Relaxed structures: BaPtInSn2

In BaPtInSn2, every Pt atom was replaced by Cu or Ag. Each began in the structure of BaPtInSn2, and the atoms and the lattice relaxed within its symmetry.

BaPtInSn2 (Imm2), relaxed in PBEsol (our DFT code):
{"group": "Imm2", "cell": {"a": 4.767, "b": 4.914, "c": 11.25}, "sites": [["Ba", "2a", 0, 0, 0.9967], ["In", "2b", 0, 0.5, 0.7435], ["Pt", "2a", 0, 0, 0.6447], ["Sn", "2a", 0, 0, 0.4128], ["Sn", "2b", 0, 0.5, 0.2486]]}

BaPtInSn2 (Imm2), relaxed in optB88-vdW (VASP):
{"group": "Imm2", "cell": {"a": 4.845, "b": 5.006, "c": 11.397}, "sites": [["Ba", "2a", 0, 0, 0.9977], ["In", "2b", 0, 0.5, 0.743], ["Pt", "2a", 0, 0, 0.6443], ["Sn", "2a", 0, 0, 0.4124], ["Sn", "2b", 0, 0.5, 0.2488]]}

BaPtInSn2 (Imm2), relaxed in GAM (VASP):
{"group": "Imm2", "cell": {"a": 4.918, "b": 5.065, "c": 11.658}, "sites": [["Ba", "2a", 0, 0, 0.9919], ["In", "2b", 0, 0.5, 0.7443], ["Pt", "2a", 0, 0, 0.6453], ["Sn", "2a", 0, 0, 0.4166], ["Sn", "2b", 0, 0.5, 0.2481]]}

BaPtInSn2 (Imm2), relaxed in r2SCAN+SOC (our DFT code):
{"group": "Imm2", "cell": {"a": 4.811, "b": 4.953, "c": 11.347}, "sites": [["Ba", "2a", 0, 0, 0.9965], ["In", "2b", 0, 0.5, 0.7437], ["Pt", "2a", 0, 0, 0.6452], ["Sn", "2a", 0, 0, 0.4135], ["Sn", "2b", 0, 0.5, 0.2473]]}

BaPtInSn2 (Imm2), relaxed in HSE06 (our DFT code):
{"group": "Imm2", "cell": {"a": 4.794, "b": 4.933, "c": 11.399}, "sites": [["Ba", "2a", 0, 0, 0.9959], ["In", "2b", 0, 0.5, 0.7439], ["Pt", "2a", 0, 0, 0.6447], ["Sn", "2a", 0, 0, 0.4142], ["Sn", "2b", 0, 0.5, 0.2474]]}

BaCuInSn2 (Imm2), relaxed in PBEsol (our DFT code):
{"group": "Imm2", "cell": {"a": 4.743, "b": 4.882, "c": 11.11}, "sites": [["Ba", "2a", 0, 0, 0.0005], ["Cu", "2a", 0, 0, 0.6438], ["In", "2b", 0, 0.5, 0.7417], ["Sn", "2a", 0, 0, 0.4118], ["Sn", "2b", 0, 0.5, 0.2483]]}

BaCuInSn2 (Imm2), relaxed in optB88-vdW (VASP):
{"group": "Imm2", "cell": {"a": 4.838, "b": 4.981, "c": 11.285}, "sites": [["Ba", "2a", 0, 0, 0.0014], ["Cu", "2a", 0, 0, 0.6436], ["In", "2b", 0, 0.5, 0.7412], ["Sn", "2a", 0, 0, 0.4111], ["Sn", "2b", 0, 0.5, 0.2489]]}

BaCuInSn2 (Imm2), relaxed in GAM (VASP):
{"group": "Imm2", "cell": {"a": 4.944, "b": 5.025, "c": 11.567}, "sites": [["Ba", "2a", 0, 0, 0.997], ["Cu", "2a", 0, 0, 0.6419], ["In", "2b", 0, 0.5, 0.7448], ["Sn", "2a", 0, 0, 0.4134], ["Sn", "2b", 0, 0.5, 0.2492]]}

BaCuInSn2 (Imm2), relaxed in r2SCAN+SOC (our DFT code):
{"group": "Imm2", "cell": {"a": 4.783, "b": 4.917, "c": 11.322}, "sites": [["Ba", "2a", 0, 0, 0.002], ["Cu", "2a", 0, 0, 0.6423], ["In", "2b", 0, 0.5, 0.7424], ["Sn", "2a", 0, 0, 0.4106], ["Sn", "2b", 0, 0.5, 0.2489]]}

BaCuInSn2 (Imm2), relaxed in HSE06 (our DFT code):
{"group": "Imm2", "cell": {"a": 4.781, "b": 4.878, "c": 11.51}, "sites": [["Ba", "2a", 0, 0, 0.0044], ["Cu", "2a", 0, 0, 0.6384], ["In", "2b", 0, 0.5, 0.7439], ["Sn", "2a", 0, 0, 0.409], ["Sn", "2b", 0, 0.5, 0.2505]]}

BaAgInSn2 (Imm2), relaxed in PBEsol (our DFT code):
{"group": "Imm2", "cell": {"a": 4.849, "b": 4.953, "c": 11.549}, "sites": [["Ag", "2a", 0, 0, 0.6366], ["Ba", "2a", 0, 0, 0.004], ["In", "2b", 0, 0.5, 0.7481], ["Sn", "2a", 0, 0, 0.4029], ["Sn", "2b", 0, 0.5, 0.2546]]}

BaAgInSn2 (Imm2), relaxed in optB88-vdW (VASP):
{"group": "Imm2", "cell": {"a": 4.932, "b": 5.053, "c": 11.724}, "sites": [["Ag", "2a", 0, 0, 0.6362], ["Ba", "2a", 0, 0, 0.005], ["In", "2b", 0, 0.5, 0.7473], ["Sn", "2a", 0, 0, 0.4023], ["Sn", "2b", 0, 0.5, 0.2554]]}

BaAgInSn2 (Imm2), relaxed in GAM (VASP):
{"group": "Imm2", "cell": {"a": 4.92, "b": 5.108, "c": 12.491}, "sites": [["Ag", "2a", 0, 0, 0.6286], ["Ba", "2a", 0, 0, 0.0051], ["In", "2b", 0, 0.5, 0.7499], ["Sn", "2a", 0, 0, 0.4031], ["Sn", "2b", 0, 0.5, 0.2595]]}

BaAgInSn2 (Imm2), relaxed in r2SCAN+SOC (our DFT code):
{"group": "Imm2", "cell": {"a": 4.875, "b": 5.0, "c": 11.782}, "sites": [["Ag", "2a", 0, 0, 0.6352], ["Ba", "2a", 0, 0, 0.0056], ["In", "2b", 0, 0.5, 0.7477], ["Sn", "2a", 0, 0, 0.4019], ["Sn", "2b", 0, 0.5, 0.2559]]}

BaAgInSn2 (Imm2), relaxed in HSE06 (our DFT code):
{"group": "Imm2", "cell": {"a": 4.888, "b": 4.93, "c": 11.964}, "sites": [["Ag", "2a", 0, 0, 0.6322], ["Ba", "2a", 0, 0, 0.0066], ["In", "2b", 0, 0.5, 0.75], ["Sn", "2a", 0, 0, 0.402], ["Sn", "2b", 0, 0.5, 0.2554]]}

BaCuInSn2 (Imm2), held on the lattice of BaPtInSn2, relaxed in r2SCAN (our DFT code):
{"group": "Imm2", "cell": {"a": 4.814, "b": 4.955, "c": 11.363}, "sites": [["Ba", "2a", 0, 0, 0.002], ["Cu", "2a", 0, 0, 0.6426], ["In", "2b", 0, 0.5, 0.7423], ["Sn", "2a", 0, 0, 0.4103], ["Sn", "2b", 0, 0.5, 0.2491]]}

BaCuInSn2 (Imm2), held on the lattice of BaPtInSn2, relaxed in PBEsol (our DFT code):
{"group": "Imm2", "cell": {"a": 4.767, "b": 4.914, "c": 11.25}, "sites": [["Ba", "2a", 0, 0, 0.0007], ["Cu", "2a", 0, 0, 0.6433], ["In", "2b", 0, 0.5, 0.7418], ["Sn", "2a", 0, 0, 0.4117], ["Sn", "2b", 0, 0.5, 0.2486]]}

BaCuInSn2 (Imm2), held on the lattice of BaPtInSn2, relaxed in optB88-vdW (VASP):
{"group": "Imm2", "cell": {"a": 4.845, "b": 5.006, "c": 11.397}, "sites": [["Ba", "2a", 0, 0, 0.0015], ["Cu", "2a", 0, 0, 0.6431], ["In", "2b", 0, 0.5, 0.7412], ["Sn", "2a", 0, 0, 0.4112], ["Sn", "2b", 0, 0.5, 0.2492]]}

BaCuInSn2 (Imm2), held on the lattice of BaPtInSn2, relaxed in GAM (VASP):
{"group": "Imm2", "cell": {"a": 4.916, "b": 5.064, "c": 11.664}, "sites": [["Ba", "2a", 0, 0, 0.9965], ["Cu", "2a", 0, 0, 0.6416], ["In", "2b", 0, 0.5, 0.7444], ["Sn", "2a", 0, 0, 0.4135], ["Sn", "2b", 0, 0.5, 0.2503]]}

BaCuInSn2 (Imm2), held on the lattice of BaPtInSn2, relaxed in r2SCAN+SOC (our DFT code):
{"group": "Imm2", "cell": {"a": 4.811, "b": 4.953, "c": 11.349}, "sites": [["Ba", "2a", 0, 0, 0.0018], ["Cu", "2a", 0, 0, 0.6428], ["In", "2b", 0, 0.5, 0.7423], ["Sn", "2a", 0, 0, 0.4104], ["Sn", "2b", 0, 0.5, 0.249]]}

BaCuInSn2 (Imm2), held on the lattice of BaPtInSn2, relaxed in HSE06 (our DFT code):
{"group": "Imm2", "cell": {"a": 4.794, "b": 4.934, "c": 11.396}, "sites": [["Ba", "2a", 0, 0, 0.0034], ["Cu", "2a", 0, 0, 0.6401], ["In", "2b", 0, 0.5, 0.7432], ["Sn", "2a", 0, 0, 0.409], ["Sn", "2b", 0, 0.5, 0.2505]]}
